Relaxed surfaces of W2N3 (P63/mmc)

Miller indices refer to the conventional cell with roughly a = 2.9 Å, c = 15.8 Å. A slab's termination, or an adsorbate's site, needn't be the most stable one. Unless it was free, the lattice is the bulk crystal's, which may come from another functional.

A (0001) slab (6 N and 4 W atoms), relaxed in r2SCAN+rVV10:
10
Lattice="2.8899 0 0 -1.4449 2.5027 0 0 0 27.5725" pbc="T T F"
N 0 1.668 7.369
W 1.445 0.834 8.477
N 0 1.668 9.938
W 1.445 0.834 11.396
N 0 1.668 12.504
N 1.445 0.834 15.068
W 0 1.668 16.177
N 1.445 0.834 17.634
W 0 1.668 19.096
N 1.445 0.834 20.204

A (0001) slab with C added as an adsorbate (1 C, 18 N and 12 W atoms), relaxed in r2SCAN+rVV10 with the first 21 atoms held:
31
Lattice="0 5.0037 0 -4.3333 2.5018 0 0 0 27.5793" pbc="T T F"
N -2.889 1.668 6.118
N 0 1.668 6.118
N -1.444 4.17 6.118
W -1.444 0.834 7.227
W -2.889 3.336 7.227
W 0 3.336 7.227
N -2.889 1.668 8.688
N 0 1.668 8.688
N -1.444 4.17 8.688
W -1.444 0.834 10.146
W -2.889 3.336 10.146
W 0 3.336 10.146
N -2.889 1.668 11.255
N 0 1.668 11.255
N -1.444 4.17 11.255
N -1.444 0.834 13.824
N -2.889 3.336 13.824
N 0 3.336 13.824
W -2.889 1.668 14.933
W 0 1.668 14.933
W -1.444 4.17 14.933
N -1.395 0.805 16.427
N -0.023 3.33 16.458
N -2.896 3.359 16.458
W -2.835 1.637 17.756
W -0.021 1.659 17.879
W -1.447 4.193 17.879
N -1.43 0.826 18.987
N -3.026 3.126 19.178
N -4.221 6.061 19.178
C -3.361 1.941 19.901

A (0001) slab with C added as an adsorbate (1 C, 18 N and 12 W atoms), relaxed in r2SCAN+rVV10 with the first 21 atoms held:
31
Lattice="0 5.0037 0 -4.3333 2.5018 0 0 0 27.5793" pbc="T T F"
N -2.889 1.668 6.118
N 0 1.668 6.118
N -1.444 4.17 6.118
W -1.444 0.834 7.227
W -2.889 3.336 7.227
W 0 3.336 7.227
N -2.889 1.668 8.688
N 0 1.668 8.688
N -1.444 4.17 8.688
W -1.444 0.834 10.146
W -2.889 3.336 10.146
W 0 3.336 10.146
N -2.889 1.668 11.255
N 0 1.668 11.255
N -1.444 4.17 11.255
N -1.444 0.834 13.824
N -2.889 3.336 13.824
N 0 3.336 13.824
W -2.889 1.668 14.933
W 0 1.668 14.933
W -1.444 4.17 14.933
N -2.834 3.304 16.455
N 0 3.399 16.455
N -1.499 5.806 16.455
W 0 1.668 17.675
W -2.889 1.668 17.942
W -1.444 4.17 17.942
N -1.25 0.946 19.153
N 0 3.111 19.153
N -3.084 3.448 19.153
C 0 1.668 19.728

A (0001) slab with C added as an adsorbate (1 C, 18 N and 12 W atoms), relaxed in r2SCAN+rVV10 with the first 21 atoms held:
31
Lattice="0 5.0037 0 -4.3333 2.5018 0 0 0 27.5793" pbc="T T F"
N -2.889 1.668 6.118
N 0 1.668 6.118
N -1.444 4.17 6.118
W -1.444 0.834 7.227
W -2.889 3.336 7.227
W 0 3.336 7.227
N -2.889 1.668 8.688
N 0 1.668 8.688
N -1.444 4.17 8.688
W -1.444 0.834 10.146
W -2.889 3.336 10.146
W 0 3.336 10.146
N -2.889 1.668 11.255
N 0 1.668 11.255
N -1.444 4.17 11.255
N -1.444 0.834 13.824
N -2.889 3.336 13.824
N 0 3.336 13.824
W -2.889 1.668 14.933
W 0 1.668 14.933
W -1.444 4.17 14.933
N -1.445 0.834 16.413
N -0.001 3.336 16.413
N -2.889 3.336 16.497
W -0.058 1.701 17.831
W -1.389 4.203 17.831
W -2.889 6.607 17.831
N -1.445 0.834 18.969
N 0 3.336 18.969
N -2.889 3.336 19.248
C -2.888 3.335 20.454

A (0001) slab with O added as an adsorbate (18 N, 1 O and 12 W atoms), relaxed in r2SCAN+rVV10 with the first 21 atoms held:
31
Lattice="0 5.0037 0 -4.3333 2.5018 0 0 0 27.5793" pbc="T T F"
N -2.889 1.668 6.118
N 0 1.668 6.118
N -1.444 4.17 6.118
W -1.444 0.834 7.227
W -2.889 3.336 7.227
W 0 3.336 7.227
N -2.889 1.668 8.688
N 0 1.668 8.688
N -1.444 4.17 8.688
W -1.444 0.834 10.146
W -2.889 3.336 10.146
W 0 3.336 10.146
N -2.889 1.668 11.255
N 0 1.668 11.255
N -1.444 4.17 11.255
N -1.444 0.834 13.824
N -2.889 3.336 13.824
N 0 3.336 13.824
W -2.889 1.668 14.933
W 0 1.668 14.933
W -1.444 4.17 14.933
N -2.811 3.291 16.33
N 0 3.426 16.33
N -1.522 5.793 16.33
W -2.889 1.668 17.747
W -1.444 4.17 17.747
N -2.776 3.271 18.955
N 0 3.466 18.955
N -1.557 5.773 18.955
W 0 1.668 19.556
O 0 1.668 21.254

A (0001) slab (18 N and 12 W atoms), relaxed in r2SCAN+rVV10 with the first 21 atoms held:
30
Lattice="0 5.0037 0 -4.3333 2.5018 0 0 0 27.5793" pbc="T T F"
N -2.889 1.668 6.118
N 0 1.668 6.118
N -1.444 4.17 6.118
W -1.444 0.834 7.227
W -2.889 3.336 7.227
W 0 3.336 7.227
N -2.889 1.668 8.688
N 0 1.668 8.688
N -1.444 4.17 8.688
W -1.444 0.834 10.146
W -2.889 3.336 10.146
W 0 3.336 10.146
N -2.889 1.668 11.255
N 0 1.668 11.255
N -1.444 4.17 11.255
N -1.444 0.834 13.824
N -2.889 3.336 13.824
N 0 3.336 13.824
W -2.889 1.668 14.933
W 0 1.668 14.933
W -1.444 4.17 14.933
N -2.817 3.294 16.309
N 0 3.419 16.309
N -1.516 5.796 16.309
W -2.889 1.668 17.775
W -1.444 4.17 17.775
W 0 1.668 18.972
N -2.744 3.252 19.04
N 0 3.504 19.04
N -1.59 5.754 19.04

A (0001) slab (18 N and 12 W atoms), relaxed in HSE06+D4 with the first 21 atoms held:
30
Lattice="0 5.0037 0 -4.3333 2.5018 0 0 0 27.5793" pbc="T T F"
N -2.889 1.668 6.118
N 0 1.668 6.118
N -1.444 4.17 6.118
W -1.444 0.834 7.227
W -2.889 3.336 7.227
W 0 3.336 7.227
N -2.889 1.668 8.688
N 0 1.668 8.688
N -1.444 4.17 8.688
W -1.444 0.834 10.146
W -2.889 3.336 10.146
W 0 3.336 10.146
N -2.889 1.668 11.255
N 0 1.668 11.255
N -1.444 4.17 11.255
N -1.444 0.834 13.824
N -2.889 3.336 13.824
N 0 3.336 13.824
W -2.889 1.668 14.933
W 0 1.668 14.933
W -1.444 4.17 14.933
N -1.444 0.834 16.375
N -2.889 3.336 16.375
N 0 3.336 16.375
W -2.889 1.668 17.823
W 0 1.668 17.823
W -1.444 4.17 17.823
N -1.444 0.834 18.919
N -2.889 3.336 18.919
N 0 3.336 18.919

A (0001) slab with O added as an adsorbate (18 N, 1 O and 12 W atoms), relaxed in HSE06+D4 with the first 21 atoms held:
31
Lattice="0 5.0037 0 -4.3333 2.5018 0 0 0 27.5793" pbc="T T F"
N -2.889 1.668 6.118
N 0 1.668 6.118
N -1.444 4.17 6.118
W -1.444 0.834 7.227
W -2.889 3.336 7.227
W 0 3.336 7.227
N -2.889 1.668 8.688
N 0 1.668 8.688
N -1.444 4.17 8.688
W -1.444 0.834 10.146
W -2.889 3.336 10.146
W 0 3.336 10.146
N -2.889 1.668 11.255
N 0 1.668 11.255
N -1.444 4.17 11.255
N -1.444 0.834 13.824
N -2.889 3.336 13.824
N 0 3.336 13.824
W -2.889 1.668 14.933
W 0 1.668 14.933
W -1.444 4.17 14.933
N -2.8 3.285 16.321
N 0 3.438 16.321
N -1.533 5.786 16.321
W -2.889 1.668 17.725
W -1.444 4.17 17.725
N -2.779 3.272 18.918
N 0 3.463 18.918
N -1.555 5.774 18.918
W 0 1.668 19.512
O 0 1.668 21.2

A (0001) slab with H added as an adsorbate (1 H, 18 N and 12 W atoms), relaxed in r2SCAN+rVV10 with the first 21 atoms held:
31
Lattice="0 5.0037 0 -4.3333 2.5018 0 0 0 27.5793" pbc="T T F"
N -2.889 1.668 6.118
N 0 1.668 6.118
N -1.444 4.17 6.118
W -1.444 0.834 7.227
W -2.889 3.336 7.227
W 0 3.336 7.227
N -2.889 1.668 8.688
N 0 1.668 8.688
N -1.444 4.17 8.688
W -1.444 0.834 10.146
W -2.889 3.336 10.146
W 0 3.336 10.146
N -2.889 1.668 11.255
N 0 1.668 11.255
N -1.444 4.17 11.255
N -1.444 0.834 13.824
N -2.889 3.336 13.824
N 0 3.336 13.824
W -2.889 1.668 14.933
W 0 1.668 14.933
W -1.444 4.17 14.933
N -1.444 0.834 16.397
N -2.889 3.336 16.449
N 0 3.336 16.397
W -0.028 1.684 17.825
W -1.417 4.186 17.824
W -2.889 6.64 17.824
N -2.888 3.335 19.017
N 0 3.337 18.974
N -1.445 5.837 18.974
H -2.888 3.335 20.031

A (0001) slab with N added as an adsorbate (19 N and 12 W atoms), relaxed in r2SCAN+rVV10 with the first 21 atoms held:
31
Lattice="0 5.0037 0 -4.3333 2.5018 0 0 0 27.5793" pbc="T T F"
N -2.889 1.668 6.118
N 0 1.668 6.118
N -1.444 4.17 6.118
W -1.444 0.834 7.227
W -2.889 3.336 7.227
W 0 3.336 7.227
N -2.889 1.668 8.688
N 0 1.668 8.688
N -1.444 4.17 8.688
W -1.444 0.834 10.146
W -2.889 3.336 10.146
W 0 3.336 10.146
N -2.889 1.668 11.255
N 0 1.668 11.255
N -1.444 4.17 11.255
N -1.444 0.834 13.824
N -2.889 3.336 13.824
N 0 3.336 13.824
W -2.889 1.668 14.933
W 0 1.668 14.933
W -1.444 4.17 14.933
N -1.409 0.813 16.425
N -2.898 3.336 16.442
N -0.005 3.343 16.442
W -2.833 1.635 17.789
W -0.029 1.653 17.856
W -1.446 4.202 17.856
N -1.38 0.797 18.971
N -3.106 3.161 19.166
N -4.291 6.113 19.166
N -3.386 1.955 19.853

A (0001) slab with N added as an adsorbate (19 N and 12 W atoms), relaxed in r2SCAN+rVV10 with the first 21 atoms held:
31
Lattice="0 5.0037 0 -4.3333 2.5018 0 0 0 27.5793" pbc="T T F"
N -2.889 1.668 6.118
N 0 1.668 6.118
N -1.444 4.17 6.118
W -1.444 0.834 7.227
W -2.889 3.336 7.227
W 0 3.336 7.227
N -2.889 1.668 8.688
N 0 1.668 8.688
N -1.444 4.17 8.688
W -1.444 0.834 10.146
W -2.889 3.336 10.146
W 0 3.336 10.146
N -2.889 1.668 11.255
N 0 1.668 11.255
N -1.444 4.17 11.255
N -1.444 0.834 13.824
N -2.889 3.336 13.824
N 0 3.336 13.824
W -2.889 1.668 14.933
W 0 1.668 14.933
W -1.444 4.17 14.933
N -2.893 3.303 16.383
N -4.307 5.858 16.383
N -1.473 0.851 16.492
W -1.471 4.133 17.801
W -4.314 4.211 17.801
W -2.956 1.707 17.917
N -0.119 3.308 18.955
N -2.924 3.452 18.955
N -2.163 1.249 19.919
N -1.885 1.088 20.973

A (0001) slab with H added as an adsorbate (1 H, 18 N and 12 W atoms), relaxed in HSE06+D4 with the first 21 atoms held:
31
Lattice="0 5.0037 0 -4.3333 2.5018 0 0 0 27.5793" pbc="T T F"
N -2.889 1.668 6.118
N 0 1.668 6.118
N -1.444 4.17 6.118
W -1.444 0.834 7.227
W -2.889 3.336 7.227
W 0 3.336 7.227
N -2.889 1.668 8.688
N 0 1.668 8.688
N -1.444 4.17 8.688
W -1.444 0.834 10.146
W -2.889 3.336 10.146
W 0 3.336 10.146
N -2.889 1.668 11.255
N 0 1.668 11.255
N -1.444 4.17 11.255
N -1.444 0.834 13.824
N -2.889 3.336 13.824
N 0 3.336 13.824
W -2.889 1.668 14.933
W 0 1.668 14.933
W -1.444 4.17 14.933
N -1.445 0.834 16.385
N -2.889 3.336 16.436
N 0 3.336 16.385
W -0.028 1.684 17.799
W -1.417 4.186 17.799
W -2.889 6.639 17.799
N -1.444 0.834 18.936
N 0 3.336 18.936
N -2.889 3.336 18.98
H -2.889 3.336 19.991

A (0001) slab with O added as an adsorbate (42 N, 1 O and 28 W atoms), relaxed in r2SCAN with the first 35 atoms held:
71
Lattice="-1.4449 7.5081 0 -7.2246 2.5027 0 0 0 27.5634" pbc="T T F"
N -1.445 0.834 6.011
N -5.78 3.337 6.011
N -2.89 3.337 6.011
N -7.225 5.84 6.011
N -4.335 5.84 6.011
N -1.445 5.84 6.011
N -5.78 8.342 6.011
W -2.89 1.668 7.118
W -7.225 4.171 7.118
W -4.335 4.171 7.118
W -1.445 4.171 7.118
W -5.78 6.674 7.118
W -2.89 6.674 7.118
W -7.225 9.177 7.118
N -1.445 0.834 8.581
N -5.78 3.337 8.581
N -2.89 3.337 8.581
N -7.225 5.84 8.581
N -4.335 5.84 8.581
N -1.445 5.84 8.581
N -5.78 8.342 8.581
W -2.89 1.668 10.043
W -7.225 4.171 10.043
W -4.335 4.171 10.043
W -1.445 4.171 10.043
W -5.78 6.674 10.043
W -2.89 6.674 10.043
W -7.225 9.177 10.043
N -1.445 0.834 11.152
N -5.78 3.337 11.152
N -2.89 3.337 11.152
N -7.225 5.84 11.152
N -4.335 5.84 11.152
N -1.445 5.84 11.152
N -5.78 8.342 11.152
N -3.084 1.7 13.925
N -1.611 4.208 13.907
N -5.928 6.689 13.924
N -3.047 6.737 13.926
N -7.361 4.178 13.966
N -4.543 4.197 13.964
N -7.38 9.254 13.964
W -1.616 0.912 15.003
W -3.061 3.392 15.029
W -7.408 5.866 15.027
W -4.468 5.858 14.999
W -1.598 5.87 15.029
W -5.982 8.358 14.999
W -5.949 3.374 15.252
N -3.1 1.714 16.513
N -1.614 4.209 16.473
N -7.508 4.266 16.468
N -4.396 4.279 16.466
N -5.935 6.67 16.514
N -3.031 6.744 16.514
N -7.386 9.085 16.467
W -1.669 0.935 17.945
W -3.072 3.418 17.918
W -7.424 5.843 17.918
W -4.421 5.894 17.943
W -1.569 5.866 17.918
W -5.975 8.299 17.944
N -3.142 1.74 19.032
N -1.613 4.209 18.978
N -5.938 6.623 19.032
N -2.988 6.765 19.032
N -7.476 4.248 19.155
N -4.428 4.26 19.152
N -7.386 9.121 19.155
W -5.949 3.374 19.835
O -5.947 3.374 21.536

A (0001) slab (42 N and 28 W atoms), relaxed in r2SCAN with the first 35 atoms held:
70
Lattice="-1.4449 7.5081 0 -7.2246 2.5027 0 0 0 27.5634" pbc="T T F"
N -1.445 0.834 6.011
N -5.78 3.337 6.011
N -2.89 3.337 6.011
N -7.225 5.84 6.011
N -4.335 5.84 6.011
N -1.445 5.84 6.011
N -5.78 8.342 6.011
W -2.89 1.668 7.118
W -7.225 4.171 7.118
W -4.335 4.171 7.118
W -1.445 4.171 7.118
W -5.78 6.674 7.118
W -2.89 6.674 7.118
W -7.225 9.177 7.118
N -1.445 0.834 8.581
N -5.78 3.337 8.581
N -2.89 3.337 8.581
N -7.225 5.84 8.581
N -4.335 5.84 8.581
N -1.445 5.84 8.581
N -5.78 8.342 8.581
W -2.89 1.668 10.043
W -7.225 4.171 10.043
W -4.335 4.171 10.043
W -1.445 4.171 10.043
W -5.78 6.674 10.043
W -2.89 6.674 10.043
W -7.225 9.177 10.043
N -1.445 0.834 11.152
N -5.78 3.337 11.152
N -2.89 3.337 11.152
N -7.225 5.84 11.152
N -4.335 5.84 11.152
N -1.445 5.84 11.152
N -5.78 8.342 11.152
N -3.102 1.727 13.915
N -7.385 4.208 13.943
N -4.55 4.216 13.939
N -1.629 4.228 13.899
N -5.954 6.705 13.913
N -3.058 6.754 13.914
N -7.405 9.264 13.942
W -1.647 0.924 15.003
W -3.082 3.415 15.011
W -7.429 5.884 15.012
W -4.489 5.892 14.998
W -1.615 5.889 15.011
W -5.99 8.373 15.003
W -5.968 3.394 15.165
N -7.506 4.277 16.428
N -4.433 4.283 16.425
N -7.41 9.128 16.427
N -3.104 1.728 16.488
N -1.634 4.228 16.472
N -5.958 6.707 16.486
N -3.063 6.751 16.487
W -1.661 0.919 17.921
W -3.088 3.416 17.901
W -7.426 5.873 17.902
W -4.481 5.906 17.918
W -1.605 5.896 17.901
W -5.977 8.357 17.922
N -3.101 1.735 19.023
N -1.631 4.227 18.978
N -5.961 6.702 19.023
N -3.056 6.745 19.024
W -5.968 3.391 19.231
N -7.56 4.31 19.21
N -4.378 4.311 19.204
N -7.409 9.062 19.21

A (0001) slab with H added as an adsorbate (1 H, 42 N and 28 W atoms), relaxed in r2SCAN with the first 35 atoms held:
71
Lattice="-1.4449 7.5081 0 -7.2246 2.5027 0 0 0 27.5634" pbc="T T F"
N -1.445 0.834 6.011
N -5.78 3.337 6.011
N -2.89 3.337 6.011
N -7.225 5.84 6.011
N -4.335 5.84 6.011
N -1.445 5.84 6.011
N -5.78 8.342 6.011
W -2.89 1.668 7.118
W -7.225 4.171 7.118
W -4.335 4.171 7.118
W -1.445 4.171 7.118
W -5.78 6.674 7.118
W -2.89 6.674 7.118
W -7.225 9.177 7.118
N -1.445 0.834 8.581
N -5.78 3.337 8.581
N -2.89 3.337 8.581
N -7.225 5.84 8.581
N -4.335 5.84 8.581
N -1.445 5.84 8.581
N -5.78 8.342 8.581
W -2.89 1.668 10.043
W -7.225 4.171 10.043
W -4.335 4.171 10.043
W -1.445 4.171 10.043
W -5.78 6.674 10.043
W -2.89 6.674 10.043
W -7.225 9.177 10.043
N -1.445 0.834 11.152
N -5.78 3.337 11.152
N -2.89 3.337 11.152
N -7.225 5.84 11.152
N -4.335 5.84 11.152
N -1.445 5.84 11.152
N -5.78 8.342 11.152
N -2.873 1.663 13.917
N -7.216 4.162 13.937
N -4.33 4.16 13.931
N -1.434 4.161 13.931
N -5.772 6.655 13.917
N -2.882 6.669 13.931
N -7.225 9.174 13.917
W -1.44 0.822 15.026
W -5.765 3.326 15.026
W -7.217 5.836 15.027
W -5.771 8.333 15.005
W -2.881 3.333 15.054
W -4.321 5.828 15.053
W -1.44 5.828 15.054
N -2.89 1.653 16.489
N -4.319 4.162 16.504
N -1.438 4.166 16.503
N -5.771 6.675 16.49
N -2.882 6.66 16.504
N -7.205 9.162 16.49
N -7.215 4.163 16.56
W -1.45 0.806 17.917
W -5.745 3.324 17.916
W -7.223 5.853 17.917
W -5.769 8.333 17.905
W -2.887 3.299 18.005
W -1.406 5.839 18.005
W -4.346 5.851 18.004
N -2.871 1.655 19.063
N -7.213 4.162 19.129
N -4.306 4.179 19.082
N -1.457 4.169 19.082
N -2.872 6.642 19.082
N -5.773 6.661 19.063
N -7.214 9.175 19.063
H -7.212 4.161 20.143

A (0001) slab with N added as an adsorbate (43 N and 28 W atoms), relaxed in r2SCAN with the first 35 atoms held:
71
Lattice="-1.4449 7.5081 0 -7.2246 2.5027 0 0 0 27.5634" pbc="T T F"
N -1.445 0.834 6.011
N -5.78 3.337 6.011
N -2.89 3.337 6.011
N -7.225 5.84 6.011
N -4.335 5.84 6.011
N -1.445 5.84 6.011
N -5.78 8.342 6.011
W -2.89 1.668 7.118
W -7.225 4.171 7.118
W -4.335 4.171 7.118
W -1.445 4.171 7.118
W -5.78 6.674 7.118
W -2.89 6.674 7.118
W -7.225 9.177 7.118
N -1.445 0.834 8.581
N -5.78 3.337 8.581
N -2.89 3.337 8.581
N -7.225 5.84 8.581
N -4.335 5.84 8.581
N -1.445 5.84 8.581
N -5.78 8.342 8.581
W -2.89 1.668 10.043
W -7.225 4.171 10.043
W -4.335 4.171 10.043
W -1.445 4.171 10.043
W -5.78 6.674 10.043
W -2.89 6.674 10.043
W -7.225 9.177 10.043
N -1.445 0.834 11.152
N -5.78 3.337 11.152
N -2.89 3.337 11.152
N -7.225 5.84 11.152
N -4.335 5.84 11.152
N -1.445 5.84 11.152
N -5.78 8.342 11.152
N -2.911 1.394 13.948
N -4.333 3.909 13.929
N -1.482 3.921 13.928
N -5.806 6.41 13.946
N -2.918 6.384 13.929
N -7.24 8.911 13.948
N -7.245 3.903 13.957
W -2.91 3.042 15.001
W -4.378 5.579 14.997
W -1.446 5.582 15
W -1.452 0.561 15.078
W -5.806 3.078 15.079
W -7.255 5.558 15.076
W -5.801 8.072 15.089
N -2.909 1.382 16.513
N -4.348 3.881 16.507
N -1.456 3.915 16.506
N -5.815 6.407 16.512
N -2.931 6.403 16.507
N -7.235 8.914 16.513
N -7.246 3.899 16.582
W -1.507 0.534 17.97
W -5.757 3.045 17.971
W -2.889 3.056 17.952
W -7.25 5.617 17.97
W -4.375 5.553 17.951
W -1.47 5.592 17.952
W -5.801 8.07 17.978
N -2.887 1.389 19.079
N -4.371 3.889 19.067
N -1.45 3.893 19.067
N -5.82 6.385 19.078
N -2.914 6.42 19.067
N -7.252 8.93 19.079
N -7.47 3.851 21.627
N -0.57 1.278 22.668

A (0001) slab (6 N and 4 W atoms), relaxed in RPBE:
10
Lattice="2.8899 0 0 -1.4449 2.5027 0 0 0 27.6098" pbc="T T F"
N 0 1.668 6.644
W 1.445 0.834 7.776
N 0 1.668 9.252
W 1.445 0.834 10.729
N 0 1.668 11.861
N 1.445 0.834 15.749
W 0 1.668 16.881
N 1.445 0.834 18.357
W 0 1.668 19.834
N 1.445 0.834 20.966

A (0001) slab with H added as an adsorbate (1 H, 18 N and 12 W atoms), relaxed in RPBE with the first 21 atoms held:
31
Lattice="0 5.0054 0 -4.3348 2.5027 0 0 0 27.6098" pbc="T T F"
N -2.89 1.668 5.394
N 0 1.668 5.394
N -1.445 4.171 5.394
W -1.445 0.834 6.526
W -2.89 3.337 6.526
W 0 3.337 6.526
N -2.89 1.668 8.002
N 0 1.668 8.002
N -1.445 4.171 8.002
W -1.445 0.834 9.479
W -2.89 3.337 9.479
W 0 3.337 9.479
N -2.89 1.668 10.611
N 0 1.668 10.611
N -1.445 4.171 10.611
N -1.445 0.834 14.499
N -2.89 3.337 14.499
N 0 3.337 14.499
W -2.89 1.668 15.631
W 0 1.668 15.631
W -1.445 4.171 15.631
N -2.89 3.337 17.114
N 0 3.337 17.114
N -1.445 0.834 17.162
W -2.915 1.683 18.557
W -1.445 4.142 18.557
W -4.309 4.186 18.557
N -2.89 3.337 19.728
N 0 3.337 19.728
N -1.445 0.834 19.773
H -1.445 0.834 20.791

A (0001) slab with OH added as an adsorbate (1 H, 18 N, 1 O and 12 W atoms), relaxed in RPBE with the first 21 atoms held:
32
Lattice="0 5.0054 0 -4.3348 2.5027 0 0 0 27.6098" pbc="T T F"
N -2.89 1.668 5.394
N 0 1.668 5.394
N -1.445 4.171 5.394
W -1.445 0.834 6.526
W -2.89 3.337 6.526
W 0 3.337 6.526
N -2.89 1.668 8.002
N 0 1.668 8.002
N -1.445 4.171 8.002
W -1.445 0.834 9.479
W -2.89 3.337 9.479
W 0 3.337 9.479
N -2.89 1.668 10.611
N 0 1.668 10.611
N -1.445 4.171 10.611
N -1.445 0.834 14.499
N -2.89 3.337 14.499
N 0 3.337 14.499
W -2.89 1.668 15.631
W 0 1.668 15.631
W -1.445 4.171 15.631
N -0.007 3.398 17.041
N -1.501 5.816 17.039
N -2.822 3.298 17.056
W -1.441 4.201 18.464
W -2.911 6.656 18.464
N -1.497 5.805 19.747
N -2.747 3.257 19.764
N -4.33 5.909 19.751
W -4.283 4.146 20.302
O -4.235 4.116 22.228
H -0.624 2.063 22.694

A (0001) slab (18 N and 12 W atoms), relaxed in RPBE with the first 21 atoms held:
30
Lattice="0 5.0054 0 -4.3348 2.5027 0 0 0 27.6098" pbc="T T F"
N -2.89 1.668 5.394
N 0 1.668 5.394
N -1.445 4.171 5.394
W -1.445 0.834 6.526
W -2.89 3.337 6.526
W 0 3.337 6.526
N -2.89 1.668 8.002
N 0 1.668 8.002
N -1.445 4.171 8.002
W -1.445 0.834 9.479
W -2.89 3.337 9.479
W 0 3.337 9.479
N -2.89 1.668 10.611
N 0 1.668 10.611
N -1.445 4.171 10.611
N -1.445 0.834 14.499
N -2.89 3.337 14.499
N 0 3.337 14.499
W -2.89 1.668 15.631
W 0 1.668 15.631
W -1.445 4.171 15.631
N -2.822 3.298 17.026
N 0 3.414 17.026
N -1.512 5.801 17.026
W -2.89 1.668 18.51
W -1.445 4.171 18.51
W -4.334 4.171 19.738
N -2.734 3.247 19.804
N 0 3.516 19.803
N -1.599 5.75 19.803
